Relaxed surfaces of Y2CdGeGa3 (Cmmm)

Miller indices refer to the conventional cell with roughly a = 4.2 Å, b = 32.6 Å, c = 4.3 Å. A slab's termination, or an adsorbate's site, needn't be the most stable one. Unless it was free, the lattice is the bulk crystal's, which may come from another functional.

A (010) slab (2 Cd, 6 Ga, 2 Ge and 4 Y atoms), relaxed in RPBE:
14
Lattice="4.3744 0 0 0 4.4217 0 0 0 28.9374" pbc="T T F"
Y 2.187 0 8.009
Ge 0 2.211 8.007
Ga 0 0 10.12
Ga 2.187 2.211 10.112
Y 2.187 0 12.236
Cd 0 2.211 12.399
Ga 0 0 14.469
Ga 2.187 2.211 14.469
Cd 0 2.211 16.539
Y 2.187 0 16.701
Ga 0 0 18.817
Ga 2.187 2.211 18.825
Y 2.187 0 20.929
Ge 0 2.211 20.931

A (010) slab with O added as an adsorbate (4 Cd, 12 Ga, 4 Ge, 1 O and 8 Y atoms), relaxed in RPBE with the first 20 atoms held:
29
Lattice="4.3744 4.4217 0 -4.3744 4.4217 0 0 0 28.9374" pbc="T T F"
Ge 0 2.211 6.757
Y -2.187 4.422 6.759
Y 2.187 4.422 6.759
Ge 0 6.633 6.757
Ga 0 0 8.87
Ga -2.187 2.211 8.862
Ga 2.187 2.211 8.862
Ga 0 4.422 8.87
Y -2.187 4.422 10.986
Y 2.187 4.422 10.986
Cd 0 2.211 11.149
Cd 0 6.633 11.149
Ga 0 0 13.219
Ga -2.187 2.211 13.219
Ga 2.187 2.211 13.219
Ga 0 4.422 13.219
Cd 0 2.211 15.289
Cd 0 6.633 15.289
Y -2.187 4.422 15.451
Y 2.187 4.422 15.451
Ga 0 8.339 17.518
Ga 0 4.772 17.607
Ga -1.84 2.264 17.668
Ga 1.84 2.264 17.668
Ge 0 6.4 19.691
Y -2.516 4.504 19.828
Y 2.516 4.504 19.828
Ge 0 2.659 19.943
O 0 0.825 20.733

A (010) slab with O added as an adsorbate (4 Cd, 12 Ga, 4 Ge, 1 O and 8 Y atoms), relaxed in RPBE with the first 20 atoms held:
29
Lattice="4.3744 4.4217 0 -4.3744 4.4217 0 0 0 28.9374" pbc="T T F"
Ge 0 2.211 6.757
Y -2.187 4.422 6.759
Y 2.187 4.422 6.759
Ge 0 6.633 6.757
Ga 0 0 8.87
Ga -2.187 2.211 8.862
Ga 2.187 2.211 8.862
Ga 0 4.422 8.87
Y -2.187 4.422 10.986
Y 2.187 4.422 10.986
Cd 0 2.211 11.149
Cd 0 6.633 11.149
Ga 0 0 13.219
Ga -2.187 2.211 13.219
Ga 2.187 2.211 13.219
Ga 0 4.422 13.219
Cd 0 2.211 15.289
Cd 0 6.633 15.289
Y -2.187 4.422 15.451
Y 2.187 4.422 15.451
Ga 2.187 2.22 17.631
Ga 2.187 6.625 17.58
Ga -0.007 4.407 17.728
Ga 0.007 8.829 17.728
Ge 0.456 2.157 19.64
Ge -0.456 6.579 19.64
Y -2.187 3.9 20.114
Y 2.187 4.837 20.08
O 2.187 6.572 21.207

A (010) slab (4 Cd, 12 Ga, 4 Ge and 8 Y atoms), relaxed in RPBE with the first 20 atoms held:
28
Lattice="4.3744 4.4217 0 -4.3744 4.4217 0 0 0 28.9374" pbc="T T F"
Ge 0 2.211 6.757
Y -2.187 4.422 6.759
Y 2.187 4.422 6.759
Ge 0 6.633 6.757
Ga 0 0 8.87
Ga -2.187 2.211 8.862
Ga 2.187 2.211 8.862
Ga 0 4.422 8.87
Y -2.187 4.422 10.986
Y 2.187 4.422 10.986
Cd 0 2.211 11.149
Cd 0 6.633 11.149
Ga 0 0 13.219
Ga -2.187 2.211 13.219
Ga 2.187 2.211 13.219
Ga 0 4.422 13.219
Cd 0 2.211 15.289
Cd 0 6.633 15.289
Y -2.187 4.422 15.451
Y 2.187 4.422 15.451
Ga 0 0.007 17.572
Ga 0 4.419 17.572
Ga -2.182 6.633 17.58
Ga 2.182 6.633 17.58
Ge 0 2.211 19.696
Y -2.187 4.422 19.689
Y 2.187 4.422 19.689
Ge 0 6.632 19.695
